Relaxed surfaces of Ca2PtSi3 (P6/mmm)

Miller indices refer to the conventional cell with roughly a = 8.2 Å, c = 4.3 Å. A slab's termination, or an adsorbate's site, needn't be the most stable one. Unless it was free, the lattice is the bulk crystal's, which may come from another functional.

A (0001) slab (12 Ca, 6 Pt and 18 Si atoms), relaxed in r2SCAN with the first 16 atoms held:
36
Lattice="8.1798 0 0 -4.0899 7.0839 0 0 0 27.8082" pbc="T T F"
Ca 0 0 11.773
Ca 4.09 0 11.773
Ca -2.045 3.542 11.773
Ca 2.045 3.542 11.773
Si 2.039 1.177 13.904
Si 6.141 1.177 13.904
Si 0 2.354 13.904
Pt 4.09 2.361 13.904
Pt 0 4.723 13.904
Si 4.09 4.73 13.904
Si -2.051 5.907 13.904
Si 2.051 5.907 13.904
Ca 0 0 16.035
Ca 4.09 0 16.035
Ca -2.045 3.542 16.035
Ca 2.045 3.542 16.035
Ca -2.045 3.542 7.865
Ca 2.045 3.542 7.865
Si 2.085 1.154 9.617
Si 6.095 1.154 9.617
Si 0 2.263 9.628
Pt 4.09 2.429 9.627
Pt 0 4.655 9.627
Si 4.09 4.821 9.628
Si -2.005 5.93 9.617
Si 2.005 5.93 9.617
Pt 4.09 2.303 18.102
Pt 0 4.781 18.102
Si 2.005 1.225 18.198
Si 6.174 1.225 18.198
Si 0 2.444 18.223
Si 4.09 4.64 18.223
Si -2.085 5.859 18.198
Si 2.085 5.859 18.198
Ca 4.09 0 19.907
Ca 0 0 19.965

A (0001) slab (12 Ca, 6 Pt and 18 Si atoms), relaxed in r2SCAN with the first 12 atoms held:
36
Lattice="8.1798 0 0 -4.0899 7.0839 0 0 0 25.6768" pbc="T T F"
Ca 0 0 11.773
Ca 4.09 0 11.773
Ca -2.045 3.542 11.773
Ca 2.045 3.542 11.773
Si 2.039 1.177 13.904
Si 6.141 1.177 13.904
Si 0 2.354 13.904
Pt 4.09 2.361 13.904
Pt 0 4.723 13.904
Si 4.09 4.73 13.904
Si -2.051 5.907 13.904
Si 2.051 5.907 13.904
Ca 0 0 7.632
Ca 4.09 0 7.674
Ca -2.045 3.542 7.674
Ca 2.045 3.542 7.674
Pt 4.09 2.361 9.524
Pt 0 4.723 9.524
Si 2.033 1.174 9.626
Si 6.147 1.174 9.626
Si 0 2.348 9.626
Si 4.09 4.736 9.626
Si -2.057 5.91 9.626
Si 2.057 5.91 9.626
Ca 0 0 16.056
Ca 4.09 0 16.106
Ca -2.045 3.542 16.106
Ca 2.045 3.542 16.106
Pt 4.09 2.361 18.073
Pt 0 4.723 18.073
Si 2.045 1.181 18.293
Si 6.134 1.181 18.293
Si 0 2.362 18.293
Si 4.09 4.722 18.293
Si -2.044 5.903 18.293
Si 2.044 5.903 18.293

A (20-21) slab (16 Ca, 8 Pt and 24 Si atoms), relaxed in r2SCAN:
48
Lattice="8.1798 0 0 4.0899 11.0844 0 0 0 24.1061" pbc="T T F"
Si 8.18 6.46 7.464
Si 2.041 0.835 7.623
Si 6.138 0.835 7.623
Ca 8.18 3.148 7.939
Pt 4.09 6.262 7.877
Ca 4.09 3.2 8.003
Ca 6.165 8.737 7.971
Ca 10.195 8.737 7.971
Si 4.09 11.063 8.305
Pt 4.09 0.041 8.369
Si 6.251 5.623 8.366
Si 10.109 5.623 8.366
Si 2.05 4.132 10.196
Si 6.13 4.132 10.196
Pt 4.09 9.588 10.173
Si 8.18 9.691 10.215
Ca 2.031 0.99 10.728
Ca 6.149 0.99 10.728
Ca 4.09 6.516 10.713
Ca 8.18 6.52 10.692
Pt 4.09 3.384 11.148
Si 8.18 3.398 11.126
Si 6.14 8.932 11.135
Si 10.22 8.932 11.135
Si 4.09 1.911 12.981
Pt 8.18 1.924 12.958
Si 6.14 7.461 12.971
Si 10.22 7.461 12.971
Ca 2.059 4.319 13.378
Ca 6.12 4.319 13.378
Ca 4.09 9.877 13.393
Ca 8.18 9.873 13.415
Si 2.04 1.177 13.91
Si 6.139 1.177 13.91
Si 8.18 6.702 13.891
Pt 4.09 6.805 13.934
Pt 8.18 5.268 15.738
Si 6.251 10.77 15.74
Si 10.109 10.77 15.74
Si 4.09 5.33 15.801
Ca 8.18 2.108 16.104
Ca 6.165 7.656 16.136
Ca 10.195 7.656 16.136
Ca 4.09 2.161 16.167
Pt 4.09 10.131 16.229
Si 2.048 4.474 16.484
Si 6.131 4.474 16.484
Si 8.18 9.933 16.642

A (10-11) slab (12 Ca, 6 Pt and 18 Si atoms), relaxed in r2SCAN:
36
Lattice="8.1798 0 0 4.0899 8.2675 0 0 0 25.9773" pbc="T T F"
Ca 6.155 5.467 7.675
Si 6.106 0.013 8.242
Si 1.968 0.102 8.256
Si 4.033 7.272 8.661
Pt 8.121 7.364 8.702
Ca 4.073 2.099 9.401
Ca 8.183 2.092 9.352
Pt 4.135 5.21 9.867
Si 8.239 5.317 9.854
Si 6.186 4.261 10.454
Si 10.244 4.284 10.456
Ca 6.126 7.382 11.195
Ca 10.247 7.37 11.183
Si 2.042 2.301 11.754
Si 6.148 2.275 11.752
Pt 4.091 1.282 12.391
Si 8.192 1.283 12.398
Ca 4.094 4.396 12.989
Ca 8.186 4.396 12.989
Pt 4.091 7.509 13.587
Si 8.192 7.508 13.579
Si 6.148 6.517 14.226
Si 10.222 6.491 14.223
Ca 2.067 1.421 14.794
Ca 6.126 1.41 14.782
Si 6.186 4.531 15.523
Si 10.244 4.507 15.521
Si 8.239 3.475 16.124
Pt 4.135 3.582 16.11
Ca 4.073 6.692 16.576
Ca 8.183 6.7 16.625
Pt 8.121 1.428 17.276
Si 4.033 1.52 17.316
Si 6.058 0.422 17.721
Si 2.016 0.511 17.735
Ca 6.155 3.325 18.302

A (11-21) slab (16 Ca, 8 Pt and 24 Si atoms), relaxed in r2SCAN with the first 24 atoms held:
48
Lattice="9.2239 0 0 -1.657 9.0738 0 0 0 25.3535" pbc="T T F"
Ca 5.753 1.369 10.461
Pt 8.552 2.881 10.461
Si 6.733 4.398 10.461
Ca 0.313 5.906 10.461
Si 3.117 7.414 10.461
Pt 1.298 8.93 10.461
Si 8.552 1.032 11.941
Ca 2.126 2.55 11.937
Si 4.925 4.068 11.932
Si 3.117 5.576 11.932
Ca 5.91 7.087 11.937
Si -0.521 8.598 11.941
Si 6.744 0.702 13.412
Pt 4.925 2.219 13.412
Ca 7.723 3.731 13.412
Pt 1.298 5.243 13.412
Si -0.521 6.76 13.412
Ca 2.283 8.268 13.412
Ca 0.313 0.375 14.888
Si 3.106 1.887 14.892
Si 1.298 3.395 14.892
Ca 4.096 4.912 14.888
Si 6.895 6.43 14.884
Si 5.087 7.938 14.884
Si 4.746 2.224 7.484
Si 1.335 5.069 7.484
Ca 7.537 3.558 7.608
Ca 2.147 8.054 7.608
Pt 6.328 0.561 7.73
Pt -0.585 6.326 7.73
Si 2.958 1.675 8.896
Si 1.117 3.211 8.896
Ca 0.133 0.16 9.028
Ca 3.926 4.708 8.953
Si 6.699 6.255 9.015
Si 4.95 7.714 9.015
Ca 5.942 1.586 16.407
Pt 6.952 4.601 16.359
Ca 0.493 6.13 16.407
Pt 3.277 7.666 16.359
Si 3.116 0.091 16.452
Si -0.47 3.082 16.452
Si 5.057 4.32 17.732
Si 3.341 5.75 17.732
Si 8.691 1.154 17.774
Ca 2.292 2.748 17.801
Ca 6.083 7.294 17.754
Si -0.426 8.757 17.774

A (10-12) slab (24 Ca, 12 Pt and 36 Si atoms), relaxed in r2SCAN:
72
Lattice="8.1798 0 0 0 14.7952 0 0 0 27.2659" pbc="T T F"
Ca 2.092 11.705 7.75
Si 8.143 3.042 7.98
Si 1.893 1.828 8.17
Si 6.235 1.778 8.233
Pt 4.071 2.646 8.224
Ca 0.028 8.098 8.734
Ca 4.117 8.119 8.737
Si 6.072 14.332 8.817
Si 1.993 14.417 8.855
Si 8.115 13.243 9.129
Pt 4.025 13.24 9.281
Ca 2.069 4.473 9.675
Ca 6.099 4.474 9.675
Pt 0.056 10.934 9.771
Si 4.15 10.948 9.787
Si 2.089 9.768 10.081
Si 6.168 9.805 10.061
Ca 4.087 1.221 10.662
Ca 8.169 1.239 10.687
Si 2.065 7.435 10.788
Si 6.139 7.458 10.776
Pt 0.005 6.33 11.169
Si 4.102 6.326 11.206
Ca 6.148 12.664 11.544
Ca 2.026 12.674 11.556
Si 0.001 4.105 12.021
Pt 4.093 4.096 11.998
Si 2.04 2.98 12.408
Si 6.146 2.978 12.402
Ca 0.003 9.241 12.515
Ca 4.107 9.232 12.495
Si 2.039 0.722 13.053
Si 6.145 0.728 13.072
Pt 4.093 14.392 13.338
Si 0.003 14.388 13.356
Ca 6.141 5.845 13.634
Ca 2.051 5.851 13.632
Pt 0.003 12.1 13.928
Si 4.093 12.103 13.909
Si 2.056 10.968 14.194
Si 6.129 10.974 14.213
Ca 0.017 2.465 14.771
Ca 4.093 2.455 14.751
Si 2.056 8.718 14.864
Si 6.13 8.717 14.858
Si 4.091 7.591 15.245
Pt 0.003 7.6 15.267
Ca 2.058 13.827 15.722
Ca 6.116 13.818 15.71
Si 0.012 5.37 16.06
Pt 4.095 5.366 16.097
Si 2.049 4.238 16.489
Si 6.155 4.261 16.478
Ca 4.079 10.457 16.579
Ca 8.176 10.475 16.604
Si 2.078 1.891 17.204
Si 6.179 1.928 17.185
Si 0.06 0.748 17.478
Pt 4.146 0.762 17.495
Ca 2.009 7.222 17.591
Ca 6.159 7.223 17.591
Pt 8.115 13.252 17.985
Si 4.025 13.248 18.137
Si 6.083 12.074 18.41
Si 1.983 12.16 18.449
Ca 0.028 3.577 18.528
Ca 4.117 3.598 18.532
Pt 8.161 9.05 19.042
Si 2.145 9.918 19.033
Si 5.983 9.868 19.096
Si 4.053 8.654 19.286
Ca 6.181 14.787 19.516

A (0001) slab (24 Ca, 12 Pt and 36 Si atoms), relaxed in r2SCAN:
72
Lattice="8.1798 0 0 0 14.1678 0 0 0 27.8082" pbc="T T F"
Ca 0 0.014 7.738
Ca 4.09 0.104 7.8
Ca 2 10.593 7.764
Ca 6.18 10.593 7.764
Pt 4.09 11.766 9.513
Si 2.017 1.249 9.613
Si 6.163 1.249 9.613
Si 0 2.434 9.566
Si 4.09 4.702 9.604
Si 2.052 5.859 9.582
Si 6.127 5.859 9.582
Si 2.027 8.182 9.579
Si 6.153 8.182 9.579
Si 4.09 9.348 9.583
Pt 0 9.451 9.627
Pt 4.09 2.342 9.716
Si 0 11.815 9.65
Si 2.045 13.012 9.658
Si 6.134 13.012 9.658
Pt 0 4.75 9.806
Ca 0 0.027 11.764
Ca 4.09 0.026 11.777
Ca 2.05 3.559 11.772
Ca 6.129 3.559 11.772
Ca 0 7.07 11.763
Ca 4.09 7.079 11.789
Ca 2.063 10.611 11.762
Ca 6.117 10.611 11.762
Si 2.042 1.183 13.902
Si 6.138 1.183 13.902
Si 0 2.358 13.909
Pt 4.09 2.368 13.928
Pt 0 4.728 13.922
Si 4.09 4.732 13.936
Si 2.052 5.911 13.944
Si 6.128 5.911 13.944
Si 2.048 8.267 13.906
Si 6.132 8.267 13.906
Si 4.09 9.442 13.899
Pt 0 9.452 13.88
Si 0 11.816 13.872
Pt 4.09 11.812 13.886
Si 2.038 12.995 13.864
Si 6.142 12.995 13.864
Ca 2.027 3.527 16.046
Ca 6.153 3.527 16.046
Ca 0 7.11 16.031
Ca 4.09 7.111 16.045
Ca 2.039 10.643 16.036
Ca 6.14 10.643 16.036
Ca 0 14.163 16.019
Ca 4.09 14.153 16.045
Pt 4.09 11.834 18.002
Pt 0 9.426 18.092
Si 2.063 1.098 18.229
Si 6.117 1.098 18.229
Si 0 2.264 18.226
Pt 4.09 2.368 18.182
Si 4.09 4.731 18.158
Si 2.044 5.929 18.151
Si 6.135 5.929 18.151
Si 2.073 8.333 18.195
Si 6.107 8.333 18.195
Si 4.09 9.518 18.242
Si 0 11.786 18.204
Si 2.037 12.943 18.226
Si 6.142 12.943 18.226
Pt 0 4.682 18.295
Ca 2.09 3.509 20.044
Ca 6.09 3.509 20.044
Ca 0 7.188 20.008
Ca 4.09 7.098 20.07

A (11-21) slab (32 Ca, 16 Pt and 48 Si atoms), relaxed in r2SCAN:
96
Lattice="11.8149 0 0 0 14.1678 0 0 0 26.8335" pbc="T T F"
Ca 3.052 0 7.544
Ca 9.026 0 7.531
Si 6.175 1.155 7.512
Si 6.175 13.013 7.512
Si 0.145 1.132 7.637
Si 0.145 13.035 7.637
Si 4.681 2.254 8.876
Pt 10.482 2.393 8.948
Pt 10.482 11.775 8.948
Si 4.681 11.914 8.876
Ca 1.626 3.52 9.034
Ca 7.545 3.499 8.962
Si 10.512 4.721 9.045
Si 10.512 9.447 9.045
Ca 1.626 10.647 9.034
Ca 7.545 10.669 8.962
Pt 4.476 4.508 9.31
Pt 4.476 9.66 9.31
Si 8.99 5.887 10.336
Si 8.99 8.281 10.336
Si 9.141 1.194 10.433
Ca 0.122 7.084 10.391
Si 9.141 12.974 10.433
Ca 0.278 0 10.543
Ca 6.172 0 10.474
Si 3.232 1.184 10.455
Si 3.093 5.948 10.47
Ca 6.016 7.084 10.483
Si 3.093 8.22 10.47
Si 3.232 12.984 10.455
Pt 1.792 2.335 11.948
Si 7.708 2.366 11.909
Si 1.746 4.707 11.929
Pt 7.592 4.737 11.883
Pt 7.592 9.43 11.883
Si 1.746 9.46 11.929
Pt 1.792 11.833 11.948
Si 7.708 11.802 11.909
Ca 4.718 3.516 11.978
Ca 10.624 3.555 11.967
Ca 10.624 10.613 11.967
Ca 4.718 10.652 11.978
Ca 9.277 0 13.401
Si 6.322 1.171 13.403
Si 0.332 5.907 13.372
Si 6.226 5.913 13.43
Ca 3.271 7.084 13.433
Ca 9.172 7.084 13.374
Si 0.332 8.261 13.372
Si 6.226 8.255 13.43
Si 6.322 12.997 13.403
Ca 3.376 0 13.459
Si 0.401 1.177 13.462
Si 0.401 12.991 13.462
Si 10.802 2.376 14.904
Ca 1.924 3.529 14.866
Ca 7.83 3.568 14.855
Si 4.84 4.718 14.924
Pt 10.756 4.749 14.885
Si 4.84 9.45 14.924
Pt 10.756 9.419 14.885
Ca 1.924 10.639 14.866
Ca 7.83 10.599 14.855
Si 10.802 11.791 14.904
Pt 4.956 2.346 14.95
Pt 4.956 11.821 14.95
Ca 0.456 7.084 16.291
Ca 0.611 0 16.442
Ca 6.532 0 16.35
Si 9.455 1.136 16.363
Si 3.407 5.89 16.4
Si 9.316 5.9 16.378
Ca 6.376 7.084 16.359
Si 3.407 8.278 16.4
Si 9.316 8.268 16.378
Si 9.455 13.032 16.363
Si 3.558 1.197 16.497
Si 3.558 12.97 16.497
Pt 8.072 2.576 17.523
Pt 8.072 11.592 17.523
Si 2.037 2.363 17.789
Ca 10.922 3.564 17.799
Ca 10.922 10.604 17.799
Si 2.037 11.805 17.789
Ca 5.003 3.585 17.872
Pt 2.066 4.691 17.886
Pt 2.066 9.477 17.886
Ca 5.003 10.583 17.872
Si 7.868 4.83 17.958
Si 7.868 9.338 17.958
Si 0.589 5.952 19.197
Si 0.589 8.216 19.197
Si 6.373 5.929 19.322
Ca 3.522 7.084 19.303
Ca 9.496 7.084 19.29
Si 6.373 8.239 19.322
